Relaxed structures: I41/amd Mg2NF(101) on R-3m Bi2Te2Se(0001)

4 cells of Mg2NF(101) on 6 of Bi2Te2Se(0001), with [010] along [1-210]; the film is strained by +3.6% and +3.4% in the plane and −2.0% along its normal. The learned potential PET-MAD placed the film on the substrate, for up to three pairs of terminations. DFT then relaxed up to 6 Å on each side of the interface, with the rest of the substrate held and the rest of the film rigid, and the same atoms of each slab alone.

The interface (36 Bi, 40 F, 80 Mg, 40 N, 18 Se and 36 Te atoms), relaxed in r2SCAN+rVV10:
250
Lattice="4.3063 0 0 0 22.3762 0 0 0 61.44" pbc="T T F"
Te 0.008 0.005 6.642
Te 2.162 3.734 6.642
Te 0.008 7.463 6.642
Te 2.162 11.193 6.642
Te 0.008 14.922 6.642
Te 2.162 18.651 6.642
Bi 2.159 1.248 8.397
Bi 0.006 4.977 8.397
Bi 2.159 8.707 8.397
Bi 0.006 12.436 8.397
Bi 2.159 16.166 8.397
Bi 0.006 19.895 8.397
Se 0.005 2.49 10.248
Se 2.158 6.219 10.248
Se 0.005 9.948 10.248
Se 2.158 13.678 10.248
Se 0.005 17.407 10.248
Se 2.158 21.136 10.248
Bi 0 0 12.085
Bi 2.153 3.729 12.085
Bi 0 7.459 12.085
Bi 2.153 11.188 12.085
Bi 0 14.918 12.085
Bi 2.153 18.647 12.085
Te 2.153 1.243 13.843
Te 0 4.973 13.843
Te 2.153 8.702 13.843
Te 0 12.431 13.843
Te 2.153 16.161 13.843
Te 0 19.89 13.843
Te 0 2.486 16.948
Te 2.153 6.216 16.948
Te 0 9.945 16.948
Te 2.153 13.674 16.948
Te 0 17.404 16.948
Te 2.153 21.133 16.948
Bi 0 0 18.706
Bi 2.153 3.729 18.706
Bi 0 7.459 18.706
Bi 2.153 11.188 18.706
Bi 0 14.918 18.706
Bi 2.153 18.647 18.706
Se 2.153 1.243 20.553
Se 0 4.973 20.553
Se 2.153 8.702 20.553
Se 0 12.431 20.553
Se 2.153 16.161 20.553
Se 0 19.89 20.553
Bi 0 2.486 22.4
Bi 2.153 6.216 22.4
Bi 0 9.945 22.4
Bi 2.153 13.674 22.4
Bi 0 17.404 22.4
Bi 2.153 21.133 22.4
Te 0 0 24.158
Te 2.153 3.729 24.158
Te 0 7.459 24.158
Te 2.153 11.188 24.158
Te 0 14.918 24.158
Te 2.153 18.647 24.158
Te 2.153 1.243 27.263
Te 0 4.973 27.263
Te 2.153 8.702 27.263
Te 0 12.431 27.263
Te 2.153 16.161 27.263
Te 0 19.89 27.263
Bi 0 2.486 29.021
Bi 2.153 6.216 29.021
Bi 0 9.945 29.021
Bi 2.153 13.674 29.021
Bi 0 17.404 29.021
Bi 2.153 21.133 29.021
Se 0.013 0.018 30.869
Se 2.226 3.744 30.878
Se 0.087 7.432 30.874
Se 2.141 11.211 30.865
Se 4.242 14.929 30.881
Se 2.077 18.622 30.885
Bi 2.212 8.736 32.6
Bi 4.263 19.935 32.604
Bi 0.056 4.922 32.738
Bi 2.106 16.109 32.744
Bi 2.112 1.292 32.782
Bi 0.04 12.467 32.783
Te 2.264 6.275 34.419
Te 0.123 9.91 34.401
Te 4.212 17.458 34.421
Te 2.051 21.113 34.401
Te 4.28 2.494 34.615
Te 2.173 13.67 34.608
F 1.119 5.279 37.133
F 3.279 11.007 37.064
F 1.247 16.483 37.117
F 3.392 22.185 37.055
Mg 3.322 5.162 37.199
Mg 1.195 10.758 37.205
Mg 3.349 16.352 37.196
Mg 1.167 21.94 37.207
N 3.323 3.279 37.97
N 1.168 8.875 37.991
N 3.352 14.47 37.972
N 1.199 20.059 37.997
Mg 1.178 3.007 38.065
Mg 3.321 8.578 38.088
Mg 1.191 14.198 38.064
Mg 3.352 19.762 38.092
Mg 3.337 1.266 38.569
Mg 1.166 6.854 38.586
Mg 3.337 12.46 38.572
Mg 1.202 18.038 38.585
N 1.191 0.921 38.779
N 3.315 6.506 38.783
N 1.176 12.111 38.781
N 3.359 17.693 38.786
Mg 3.329 4.461 39.709
Mg 1.173 10.068 39.71
Mg 3.346 15.652 39.708
Mg 1.196 21.254 39.712
F 1.175 4.15 39.812
F 3.329 9.764 39.807
F 1.194 15.343 39.811
F 3.346 20.959 39.807
F 3.341 1.634 40.749
Mg 1.186 1.35 40.847
F 1.174 7.196 40.761
Mg 1.182 12.539 40.848
F 3.334 12.818 40.752
F 1.194 18.381 40.766
Mg 3.328 6.932 40.854
Mg 3.347 18.119 40.855
N 3.334 4.903 41.715
N 1.181 10.499 41.716
N 3.341 16.09 41.715
N 1.187 21.688 41.716
Mg 1.181 4.553 41.845
Mg 3.335 10.148 41.843
Mg 1.187 15.743 41.844
Mg 3.34 21.336 41.844
Mg 3.337 2.879 42.468
Mg 1.184 8.473 42.468
Mg 3.337 14.067 42.468
Mg 1.184 19.661 42.468
N 1.185 2.526 42.597
N 3.338 8.12 42.597
N 1.185 13.714 42.597
N 3.338 19.308 42.597
Mg 1.183 0.507 43.426
Mg 3.337 6.101 43.426
Mg 1.183 11.696 43.426
Mg 3.337 17.29 43.426
F 3.337 0.185 43.539
F 1.184 5.779 43.539
F 3.337 11.374 43.539
F 1.184 16.968 43.539
F 3.337 3.285 44.523
F 1.184 8.879 44.523
F 3.337 14.473 44.523
F 1.184 20.067 44.523
Mg 1.183 2.967 44.638
Mg 3.336 8.561 44.638
Mg 1.183 14.155 44.638
Mg 3.336 19.749 44.638
N 1.184 0.947 45.466
N 3.337 6.541 45.466
N 1.184 12.135 45.466
N 3.337 17.729 45.466
Mg 3.337 0.594 45.594
Mg 1.184 6.188 45.594
Mg 3.337 11.782 45.594
Mg 1.184 17.376 45.594
Mg 3.337 4.531 46.23
Mg 1.184 10.125 46.23
Mg 3.337 15.719 46.23
Mg 1.184 21.313 46.23
N 1.185 4.178 46.359
N 3.338 9.772 46.359
N 1.185 15.366 46.359
N 3.338 20.96 46.359
Mg 1.183 2.159 47.188
Mg 3.337 7.753 47.188
Mg 1.183 13.347 47.188
Mg 3.337 18.941 47.188
F 3.337 1.837 47.301
F 1.184 7.431 47.301
F 3.337 13.025 47.301
F 1.184 18.619 47.301
F 3.337 4.936 48.285
F 1.184 10.53 48.285
F 3.337 16.125 48.285
F 1.184 21.719 48.285
Mg 1.183 4.618 48.4
Mg 3.336 10.212 48.4
Mg 1.183 15.806 48.4
Mg 3.336 21.401 48.4
N 1.184 2.599 49.228
N 3.337 8.193 49.228
N 1.184 13.787 49.228
N 3.337 19.381 49.228
Mg 3.337 2.246 49.356
Mg 1.184 7.84 49.356
Mg 3.337 13.434 49.356
Mg 1.184 19.028 49.356
Mg 1.184 0.571 49.973
Mg 3.337 6.165 49.973
Mg 1.184 11.759 49.973
Mg 3.337 17.353 49.973
N 3.337 0.222 50.1
N 1.184 5.816 50.1
N 3.337 11.41 50.1
N 1.184 17.004 50.1
Mg 1.182 3.783 50.974
Mg 3.335 9.377 50.974
Mg 1.182 14.971 50.974
Mg 3.335 20.565 50.974
F 3.336 3.508 51.065
F 1.183 9.102 51.065
F 3.336 14.696 51.065
F 1.183 20.29 51.065
F 1.183 0.961 52.002
F 3.336 6.555 52.002
F 1.183 12.149 52.002
F 3.336 17.743 52.002
Mg 3.335 0.667 52.101
Mg 1.182 6.261 52.101
Mg 3.335 11.855 52.101
Mg 1.182 17.45 52.101
N 1.181 4.216 53.05
N 3.334 9.81 53.05
N 1.181 15.404 53.05
N 3.334 20.998 53.05
Mg 3.335 3.855 53.264
Mg 1.182 9.449 53.264
Mg 3.335 15.043 53.264
Mg 1.182 20.637 53.264
Mg 1.182 2.126 53.735
Mg 3.335 7.72 53.735
Mg 1.182 13.314 53.735
Mg 3.335 18.908 53.735
N 3.335 1.843 53.826
N 1.182 7.437 53.826
N 3.335 13.031 53.826
N 1.182 18.625 53.826
Mg 1.18 5.578 54.601
Mg 3.333 11.172 54.601
Mg 1.18 16.767 54.601
Mg 3.333 22.361 54.601
F 3.333 5.373 54.825
F 1.18 10.967 54.825
F 3.333 16.561 54.825
F 1.18 22.155 54.825

The strained slab of I41/amd Mg2NF(101) alone (40 F, 80 Mg and 40 N atoms), relaxed in r2SCAN+rVV10:
160
Lattice="4.3063 0 0 0 22.3762 0 0 0 32" pbc="T T F"
F 1.195 5.414 7.055
F 3.349 11.008 7.055
F 1.195 16.602 7.055
F 3.349 22.196 7.055
Mg 3.347 5.17 7.311
Mg 1.194 10.764 7.311
Mg 3.347 16.358 7.311
Mg 1.194 21.952 7.311
N 3.348 3.305 8.078
N 1.195 8.899 8.078
N 3.348 14.493 8.078
N 1.195 20.087 8.078
Mg 1.195 3.009 8.183
Mg 3.348 8.603 8.183
Mg 1.195 14.197 8.183
Mg 3.348 19.791 8.183
Mg 3.348 1.289 8.646
Mg 1.195 6.883 8.646
Mg 3.348 12.477 8.646
Mg 1.195 18.072 8.646
N 1.195 0.932 8.864
N 3.348 6.526 8.864
N 1.195 12.12 8.864
N 3.348 17.714 8.864
Mg 3.349 4.476 9.807
Mg 1.195 10.07 9.807
Mg 3.349 15.664 9.807
Mg 1.195 21.258 9.807
F 1.195 4.192 9.898
F 3.348 9.786 9.898
F 1.195 15.38 9.898
F 3.348 20.974 9.898
F 3.349 1.637 10.84
F 1.196 7.231 10.84
F 3.349 12.825 10.84
F 1.196 18.419 10.84
Mg 1.195 1.357 10.94
Mg 3.349 6.951 10.94
Mg 1.195 12.545 10.94
Mg 3.349 18.139 10.94
N 3.349 4.923 11.806
N 1.196 10.517 11.806
N 3.349 16.111 11.806
N 1.196 21.706 11.806
Mg 1.196 4.573 11.938
Mg 3.349 10.167 11.938
Mg 1.196 15.761 11.938
Mg 3.349 21.355 11.938
Mg 3.349 2.899 12.556
Mg 1.196 8.493 12.556
Mg 3.349 14.087 12.556
Mg 1.196 19.681 12.556
N 1.197 2.546 12.685
N 3.35 8.14 12.685
N 1.197 13.734 12.685
N 3.35 19.328 12.685
Mg 1.195 0.527 13.514
Mg 3.348 6.121 13.514
Mg 1.195 11.715 13.514
Mg 3.348 17.309 13.514
F 3.349 0.205 13.628
F 1.196 5.799 13.628
F 3.349 11.393 13.628
F 1.196 16.987 13.628
F 3.349 3.304 14.612
F 1.196 8.898 14.612
F 3.349 14.493 14.612
F 1.196 20.087 14.612
Mg 1.195 2.986 14.726
Mg 3.348 8.58 14.726
Mg 1.195 14.174 14.726
Mg 3.348 19.768 14.726
N 1.196 0.967 15.555
N 3.349 6.561 15.555
N 1.196 12.155 15.555
N 3.349 17.749 15.555
Mg 3.349 0.614 15.682
Mg 1.195 6.208 15.682
Mg 3.349 11.802 15.682
Mg 1.195 17.396 15.682
Mg 3.349 4.55 16.318
Mg 1.196 10.145 16.318
Mg 3.349 15.739 16.318
Mg 1.196 21.333 16.318
N 1.197 4.197 16.447
N 3.35 9.791 16.447
N 1.197 15.386 16.447
N 3.35 20.98 16.447
Mg 1.195 2.179 17.276
Mg 3.348 7.773 17.276
Mg 1.195 13.367 17.276
Mg 3.348 18.961 17.276
F 3.349 1.857 17.39
F 1.196 7.451 17.39
F 3.349 13.045 17.39
F 1.196 18.639 17.39
F 3.349 4.956 18.374
F 1.196 10.55 18.374
F 3.349 16.144 18.374
F 1.196 21.738 18.374
Mg 1.195 4.638 18.488
Mg 3.348 10.232 18.488
Mg 1.195 15.826 18.488
Mg 3.348 21.42 18.488
N 1.196 2.619 19.317
N 3.349 8.213 19.317
N 1.196 13.807 19.317
N 3.349 19.401 19.317
Mg 3.349 2.265 19.444
Mg 1.195 7.86 19.444
Mg 3.349 13.454 19.444
Mg 1.195 19.048 19.444
Mg 1.195 0.591 20.061
Mg 3.349 6.185 20.061
Mg 1.195 11.779 20.061
Mg 3.349 17.373 20.061
N 3.349 0.241 20.189
N 1.196 5.835 20.189
N 3.349 11.43 20.189
N 1.196 17.023 20.189
Mg 1.194 3.803 21.062
Mg 3.347 9.397 21.062
Mg 1.194 14.991 21.062
Mg 3.347 20.585 21.062
F 3.348 3.527 21.154
F 1.195 9.121 21.154
F 3.348 14.715 21.154
F 1.195 20.309 21.154
F 1.195 0.981 22.09
F 3.348 6.575 22.09
F 1.195 12.169 22.09
F 3.348 17.763 22.09
Mg 3.347 0.687 22.189
Mg 1.194 6.281 22.189
Mg 3.347 11.875 22.189
Mg 1.194 17.469 22.189
N 1.193 4.236 23.139
N 3.346 9.83 23.139
N 1.193 15.424 23.139
N 3.346 21.018 23.139
Mg 3.347 3.875 23.352
Mg 1.194 9.469 23.352
Mg 3.347 15.063 23.352
Mg 1.194 20.657 23.352
Mg 1.194 2.146 23.823
Mg 3.347 7.74 23.823
Mg 1.194 13.334 23.823
Mg 3.347 18.928 23.823
N 3.347 1.862 23.914
N 1.194 7.457 23.914
N 3.347 13.051 23.914
N 1.194 18.645 23.914
Mg 3.345 0.004 24.689
Mg 1.192 5.598 24.689
Mg 3.345 11.192 24.689
Mg 1.192 16.786 24.689
F 3.345 5.392 24.913
F 1.192 10.986 24.913
F 3.345 16.58 24.913
F 1.192 22.174 24.913
